Relaxed structures: CaPd2Sn

Films of CaPd2Sn with (100) faces were cut to different thicknesses. Each has the bulk's composition, and bare surfaces. Indices refer to the conventional cell of the ordered crystal (Pna21). The in-plane lattice was held at the bulk's, and all atoms relaxed.

CaPd2Sn (Pna21), relaxed in r2SCAN:
{"group": "Pna2_1", "cell": {"a": 7.546, "b": 6.233, "c": 7.159}, "sites": [["Ca", "4a", 0.0147, 0.1415, 0.9866], ["Pd", "4a", 0.1443, 0.3422, 0.3527], ["Pd", "4a", 0.1793, 0.4672, 0.7349], ["Sn", "4a", 0.1419, 0.6368, 0.0858]]}

CaPd2Sn (Pna21), relaxed in PBEsol:
{"group": "Pna2_1", "cell": {"a": 7.47, "b": 6.187, "c": 7.122}, "sites": [["Ca", "4a", 0.0128, 0.143, 0.9874], ["Pd", "4a", 0.1454, 0.3438, 0.3523], ["Pd", "4a", 0.1798, 0.4703, 0.7342], ["Sn", "4a", 0.1411, 0.6386, 0.0861]]}

The (100) surface of CaPd2Sn (Pna21), 3.7 Å film, relaxed in r2SCAN:
8
Lattice="6.2339 0 0 0 7.16 0 0 0 16.5472" pbc="T T F"
Ca 3.994 0.199 6.956
Pd 5.331 4.596 7.472
Sn 0.78 6.508 7.699
Pd 6.077 1.87 7.817
Pd 2.96 5.45 8.73
Sn 3.897 2.928 8.848
Pd 2.214 1.016 9.076
Ca 0.878 3.779 9.591

The (100) surface of CaPd2Sn (Pna21), 3.7 Å film, relaxed in PBEsol:
8
Lattice="6.1871 0 0 0 7.1218 0 0 0 16.5472" pbc="T T F"
Ca 3.967 0.199 6.962
Pd 5.295 4.564 7.473
Sn 0.76 6.475 7.725
Pd 6.039 1.866 7.826
Pd 2.945 5.427 8.722
Sn 3.853 2.915 8.822
Pd 2.201 1.003 9.075
Ca 0.873 3.76 9.585

The (100) surface of CaPd2Sn (Pna21), 7.5 Å film, relaxed in r2SCAN:
16
Lattice="6.2339 0 0 0 7.16 0 0 0 20.283" pbc="T T F"
Ca 3.931 0.158 6.931
Sn 0.846 6.632 7.277
Pd 6.025 1.953 7.842
Pd 5.37 4.83 8.036
Pd 2.698 5.388 8.806
Sn 3.824 2.894 8.981
Pd 2.063 0.954 9.191
Ca 5.435 7.121 10.13
Ca 0.799 3.541 10.153
Pd 4.171 4.534 11.092
Sn 2.41 6.474 11.302
Pd 3.536 1.808 11.477
Pd 0.863 1.25 12.247
Pd 0.208 5.533 12.441
Sn 5.388 3.052 13.006
Ca 2.303 3.738 13.351

The (100) surface of CaPd2Sn (Pna21), 7.5 Å film, relaxed in PBEsol:
16
Lattice="6.1871 0 0 0 7.1218 0 0 0 20.283" pbc="T T F"
Ca 3.915 0.153 6.968
Sn 0.845 6.599 7.304
Pd 5.992 1.944 7.862
Pd 5.345 4.797 8.072
Pd 2.691 5.367 8.808
Sn 3.788 2.876 8.973
Pd 2.041 0.948 9.212
Ca 5.387 7.086 10.12
Ca 0.801 3.525 10.163
Pd 4.146 4.509 11.071
Sn 2.399 6.436 11.31
Pd 3.496 1.806 11.475
Pd 0.842 1.236 12.211
Pd 0.195 5.505 12.421
Sn 5.342 3.038 12.979
Ca 2.273 3.713 13.315

The (100) surface of CaPd2Sn (Pna21), 11.2 Å film, relaxed in r2SCAN:
24
Lattice="6.2339 0 0 0 7.16 0 0 0 24.0187" pbc="T T F"
Ca 3.983 0.177 6.904
Sn 0.869 6.676 7.231
Pd 6.054 1.991 7.85
Pd 5.424 4.885 8.06
Pd 2.719 5.4 8.752
Sn 3.861 2.947 8.932
Pd 2.119 0.986 9.082
Ca 0.884 3.578 10.149
Ca 5.426 0.007 10.196
Pd 4.127 4.555 11.132
Sn 2.292 6.48 11.19
Pd 3.359 1.842 11.437
Pd 0.242 5.422 12.582
Sn 5.408 2.9 12.829
Pd 1.011 0.975 12.887
Ca 2.309 3.587 13.823
Ca 4.001 7.158 13.87
Pd 5.236 4.566 14.937
Sn 0.744 6.527 15.087
Pd 5.836 1.82 15.266
Pd 2.307 1.305 15.958
Pd 2.937 5.571 16.169
Sn 3.986 3.096 16.788
Ca 0.866 3.757 17.114

The (100) surface of CaPd2Sn (Pna21), 11.2 Å film, relaxed in PBEsol:
24
Lattice="6.1871 0 0 0 7.1218 0 0 0 24.0187" pbc="T T F"
Ca 3.96 0.164 6.97
Sn 0.854 6.645 7.258
Pd 6.024 1.988 7.887
Pd 5.402 4.873 8.176
Pd 2.678 5.359 8.766
Sn 3.827 2.924 8.943
Pd 2.103 0.97 9.104
Ca 5.386 0.035 10.221
Ca 0.89 3.537 10.202
Pd 4.116 4.538 11.111
Sn 2.262 6.436 11.198
Pd 3.306 1.842 11.442
Pd 0.212 5.403 12.576
Sn 5.356 2.875 12.821
Pd 1.023 0.977 12.907
Ca 2.293 3.596 13.797
Ca 3.984 7.098 13.817
Pd 5.197 4.531 14.915
Sn 0.733 6.485 15.076
Pd 5.772 1.798 15.252
Pd 2.309 1.312 15.843
Pd 2.931 5.549 16.131
Sn 3.947 3.084 16.761
Ca 0.866 3.725 17.049
